Relaxed structures: Ru2AlP

Films of Ru2AlP with (100) faces were cut to different thicknesses. Each has the bulk's composition, and bare surfaces. Indices refer to the conventional cell of the ordered crystal (Cmcm). The in-plane lattice was held at the bulk's, and all atoms relaxed.

Ru2AlP (Cmcm), relaxed in PBEsol:
{"group": "Cmcm", "cell": {"a": 3.065, "b": 11.884, "c": 5.848}, "sites": [["Al", "4c", 0, 0.4957, 0.75], ["P", "4c", 0, 0.2827, 0.25], ["Ru", "8f", 0, 0.1309, 0.5032]]}

Ru2AlP (Cmcm), relaxed in r2SCAN+rVV10:
{"group": "Cmcm", "cell": {"a": 3.07, "b": 11.914, "c": 5.848}, "sites": [["Al", "4c", 0, 0.4965, 0.75], ["P", "4c", 0, 0.2833, 0.25], ["Ru", "8f", 0, 0.1304, 0.503]]}

The (100) surface of Ru2AlP (Cmcm), 4.6 Å film, relaxed in r2SCAN:
24
Lattice="11.9324 0 0 0 5.8581 0 0 0 16.0647" pbc="T T F"
P 9.26 1.465 6.278
P 2.672 4.394 6.278
Ru 4.364 0.008 6.659
Al 11.88 1.465 6.664
Ru 4.364 2.921 6.659
Ru 7.569 2.938 6.659
Al 0.052 4.394 6.664
Ru 7.569 5.85 6.659
Ru 10.343 0.002 8.032
P 3.398 1.465 8.032
Al 6.122 1.465 8.032
Ru 1.59 2.931 8.032
Ru 10.343 2.927 8.032
Al 5.81 4.394 8.032
P 8.534 4.394 8.032
Ru 1.59 5.856 8.032
Ru 4.364 0.008 9.406
Al 11.88 1.465 9.401
Ru 4.364 2.921 9.406
Ru 7.569 2.938 9.406
Al 0.052 4.394 9.401
Ru 7.569 5.85 9.406
P 9.26 1.465 9.787
P 2.672 4.394 9.787

The (100) surface of Ru2AlP (Cmcm), 4.6 Å film, relaxed in PBEsol:
24
Lattice="11.8841 0 0 0 5.848 0 0 0 16.0647" pbc="T T F"
P 9.224 1.462 6.311
P 2.66 4.386 6.311
Al 11.858 1.462 6.644
Al 0.027 4.386 6.644
Ru 4.352 0.005 6.669
Ru 4.352 2.919 6.669
Ru 7.532 2.929 6.669
Ru 7.532 5.843 6.669
Ru 10.303 0.01 8.032
P 3.365 1.462 8.032
Al 6.08 1.462 8.032
Ru 1.581 2.934 8.032
Ru 10.303 2.914 8.032
Al 5.804 4.386 8.032
P 8.52 4.386 8.032
Ru 1.581 5.838 8.032
Ru 4.352 0.005 9.396
Al 11.858 1.462 9.421
Ru 4.352 2.919 9.396
Ru 7.532 2.929 9.396
Al 0.027 4.386 9.421
Ru 7.532 5.843 9.396
P 9.224 1.462 9.754
P 2.66 4.386 9.754

The (100) surface of Ru2AlP (Cmcm), 4.6 Å film, relaxed in r2SCAN+rVV10:
24
Lattice="11.9136 0 0 0 5.8481 0 0 0 16.0647" pbc="T T F"
P 9.246 1.462 6.281
P 2.668 4.386 6.281
Ru 4.362 0.009 6.659
Al 11.864 1.462 6.659
Ru 4.362 2.915 6.659
Ru 7.551 2.933 6.659
Al 0.05 4.386 6.659
Ru 7.551 5.839 6.659
Ru 10.326 0.003 8.032
P 3.393 1.462 8.032
Al 6.11 1.462 8.032
Ru 1.588 2.927 8.032
Ru 10.326 2.921 8.032
Al 5.804 4.386 8.032
P 8.521 4.386 8.032
Ru 1.588 5.845 8.032
Ru 4.362 0.009 9.406
Al 11.864 1.462 9.406
Ru 4.362 2.915 9.406
Ru 7.551 2.933 9.406
Al 0.05 4.386 9.406
Ru 7.551 5.839 9.406
P 9.246 1.462 9.783
P 2.668 4.386 9.783

The (100) surface of Ru2AlP (Cmcm), 6.1 Å film, relaxed in r2SCAN:
32
Lattice="11.9324 0 0 0 5.8581 0 0 0 17.5971" pbc="T T F"
P 8.99 1.465 6.274
P 2.942 4.394 6.274
Al 0.038 1.465 6.471
Al 11.894 4.394 6.471
Ru 7.375 0.009 6.893
Ru 4.558 2.938 6.893
Ru 7.375 2.92 6.893
Ru 4.558 5.849 6.893
Ru 10.272 0.026 7.719
Ru 10.272 2.904 7.719
Ru 1.661 2.955 7.719
Ru 1.661 5.833 7.719
P 3.446 1.465 8.112
P 8.486 4.394 8.112
Al 6.073 1.465 8.39
Al 5.86 4.394 8.39
Al 0.107 1.465 9.207
Al 11.826 4.394 9.207
P 9.413 1.465 9.485
P 2.52 4.394 9.485
Ru 4.306 0.026 9.878
Ru 4.306 2.904 9.878
Ru 7.627 2.955 9.878
Ru 7.627 5.833 9.878
Ru 1.408 0.009 10.704
Ru 1.408 2.92 10.704
Ru 10.524 2.938 10.704
Ru 10.524 5.849 10.704
Al 6.004 1.465 11.126
Al 5.928 4.394 11.126
P 3.024 1.465 11.323
P 8.908 4.394 11.323

The (100) surface of Ru2AlP (Cmcm), 6.1 Å film, relaxed in PBEsol:
32
Lattice="11.8841 0 0 0 5.848 0 0 0 17.5971" pbc="T T F"
P 8.936 1.462 6.297
P 2.948 4.386 6.297
Al 0.043 1.462 6.439
Al 11.841 4.386 6.439
Ru 7.336 0.001 6.912
Ru 4.548 2.925 6.912
Ru 7.336 2.923 6.912
Ru 4.548 5.847 6.912
Ru 10.225 0.026 7.708
Ru 10.225 2.898 7.708
Ru 1.659 2.95 7.708
Ru 1.659 5.822 7.708
P 3.422 1.462 8.143
P 8.462 4.386 8.143
Al 6.054 1.462 8.416
Al 5.83 4.386 8.416
Al 0.112 1.462 9.181
Al 11.772 4.386 9.181
P 9.364 1.462 9.454
P 2.52 4.386 9.454
Ru 4.283 0.026 9.89
Ru 4.283 2.898 9.89
Ru 7.601 2.95 9.89
Ru 7.601 5.822 9.89
Ru 1.394 0.001 10.685
Ru 1.394 2.923 10.685
Ru 10.49 2.925 10.685
Ru 10.49 5.847 10.685
Al 5.985 1.462 11.158
Al 5.899 4.386 11.158
P 2.994 1.462 11.3
P 8.89 4.386 11.3

The (100) surface of Ru2AlP (Cmcm), 6.1 Å film, relaxed in r2SCAN+rVV10:
32
Lattice="11.9136 0 0 0 5.8481 0 0 0 17.5971" pbc="T T F"
P 8.974 1.462 6.275
P 2.94 4.386 6.275
Al 0.039 1.462 6.462
Al 11.875 4.386 6.462
Ru 7.36 0.009 6.899
Ru 4.554 2.933 6.899
Ru 7.36 2.915 6.899
Ru 4.554 5.839 6.899
Ru 10.256 0.025 7.719
Ru 1.658 2.949 7.719
Ru 10.256 2.899 7.719
Ru 1.658 5.823 7.719
P 3.44 1.462 8.119
P 8.474 4.386 8.119
Al 6.062 1.462 8.399
Al 5.851 4.386 8.399
Al 0.106 1.462 9.198
Al 11.808 4.386 9.198
P 9.397 1.462 9.478
P 2.517 4.386 9.478
Ru 4.299 0.025 9.878
Ru 4.299 2.899 9.878
Ru 7.614 2.949 9.878
Ru 7.614 5.823 9.878
Ru 1.403 0.009 10.698
Ru 1.403 2.915 10.698
Ru 10.51 2.933 10.698
Ru 10.51 5.839 10.698
Al 5.995 1.462 11.135
Al 5.918 4.386 11.135
P 3.017 1.462 11.322
P 8.896 4.386 11.322

The (100) surface of Ru2AlP (Cmcm), 7.7 Å film, relaxed in r2SCAN:
40
Lattice="11.9324 0 0 0 5.8581 0 0 0 19.1295" pbc="T T F"
P 9.089 1.465 6.224
P 2.844 4.394 6.224
Al 0.002 1.465 6.626
Al 11.931 4.394 6.626
Ru 7.406 0.028 6.727
Ru 7.406 2.901 6.727
Ru 4.527 2.957 6.727
Ru 4.527 5.83 6.727
Ru 10.338 0.023 7.85
Ru 10.338 2.906 7.85
Ru 1.594 2.952 7.85
Ru 1.594 5.836 7.85
P 3.392 1.465 7.88
P 8.541 4.394 7.88
Al 6.076 1.465 8.228
Al 5.857 4.394 8.228
Ru 4.128 0.012 9.565
Al 0.155 1.465 9.565
P 9.542 1.465 9.565
Ru 4.128 2.917 9.565
Ru 7.804 2.941 9.565
P 2.39 4.394 9.565
Al 11.777 4.394 9.565
Ru 7.804 5.846 9.565
Al 6.076 1.465 10.901
Al 5.857 4.394 10.901
P 3.392 1.465 11.249
P 8.541 4.394 11.249
Ru 10.338 0.023 11.28
Ru 10.338 2.906 11.28
Ru 1.594 2.952 11.28
Ru 1.594 5.836 11.28
Ru 7.406 0.028 12.402
Ru 7.406 2.901 12.402
Ru 4.527 2.957 12.402
Ru 4.527 5.83 12.402
Al 0.002 1.465 12.503
Al 11.931 4.394 12.503
P 9.089 1.465 12.905
P 2.844 4.394 12.905

The (100) surface of Ru2AlP (Cmcm), 7.7 Å film, relaxed in PBEsol:
40
Lattice="11.8841 0 0 0 5.848 0 0 0 19.1295" pbc="T T F"
P 9.051 1.462 6.259
P 2.833 4.386 6.259
Al 0.009 1.462 6.591
Al 11.876 4.386 6.591
Ru 7.368 0.028 6.744
Ru 7.368 2.896 6.744
Ru 4.516 2.952 6.744
Ru 4.516 5.82 6.744
Ru 10.301 0.026 7.845
Ru 10.301 2.898 7.845
Ru 1.583 2.95 7.845
Ru 1.583 5.822 7.845
P 3.363 1.462 7.889
P 8.522 4.386 7.889
Al 6.047 1.462 8.243
Al 5.837 4.386 8.243
Ru 4.088 0.008 9.565
Al 0.191 1.462 9.565
P 9.532 1.462 9.565
Ru 4.088 2.916 9.565
Ru 7.796 2.932 9.565
P 2.353 4.386 9.565
Al 11.693 4.386 9.565
Ru 7.796 5.84 9.565
Al 6.047 1.462 10.887
Al 5.837 4.386 10.887
P 3.363 1.462 11.241
P 8.522 4.386 11.241
Ru 10.301 0.026 11.285
Ru 10.301 2.898 11.285
Ru 1.583 2.95 11.285
Ru 1.583 5.822 11.285
Ru 7.368 0.028 12.385
Ru 7.368 2.896 12.385
Ru 4.516 2.952 12.385
Ru 4.516 5.82 12.385
Al 0.009 1.462 12.538
Al 11.876 4.386 12.538
P 9.051 1.462 12.87
P 2.833 4.386 12.87

The (100) surface of Ru2AlP (Cmcm), 7.7 Å film, relaxed in r2SCAN+rVV10:
40
Lattice="11.9136 0 0 0 5.8481 0 0 0 19.1295" pbc="T T F"
P 9.083 1.462 6.234
P 2.831 4.386 6.234
Al 11.912 1.462 6.622
Al 0.002 4.386 6.622
Ru 7.394 0.028 6.73
Ru 7.394 2.896 6.73
Ru 4.519 2.952 6.73
Ru 4.519 5.82 6.73
Ru 10.327 0.022 7.865
P 3.384 1.462 7.886
Ru 1.587 2.946 7.865
Ru 10.327 2.902 7.865
P 8.529 4.386 7.886
Ru 1.587 5.826 7.865
Al 6.062 1.462 8.228
Al 5.851 4.386 8.228
Ru 4.135 0.012 9.565
Al 0.146 1.462 9.565
P 9.518 1.462 9.565
Ru 4.135 2.912 9.565
Ru 7.778 2.936 9.565
P 2.396 4.386 9.565
Al 11.768 4.386 9.565
Ru 7.778 5.836 9.565
Al 6.062 1.462 10.901
Al 5.851 4.386 10.901
P 3.384 1.462 11.244
P 8.529 4.386 11.244
Ru 10.327 0.022 11.265
Ru 1.587 2.946 11.265
Ru 10.327 2.902 11.265
Ru 1.587 5.826 11.265
Ru 7.394 0.028 12.4
Ru 7.394 2.896 12.4
Ru 4.519 2.952 12.4
Ru 4.519 5.82 12.4
Al 11.912 1.462 12.508
Al 0.002 4.386 12.508
P 9.083 1.462 12.896
P 2.831 4.386 12.896
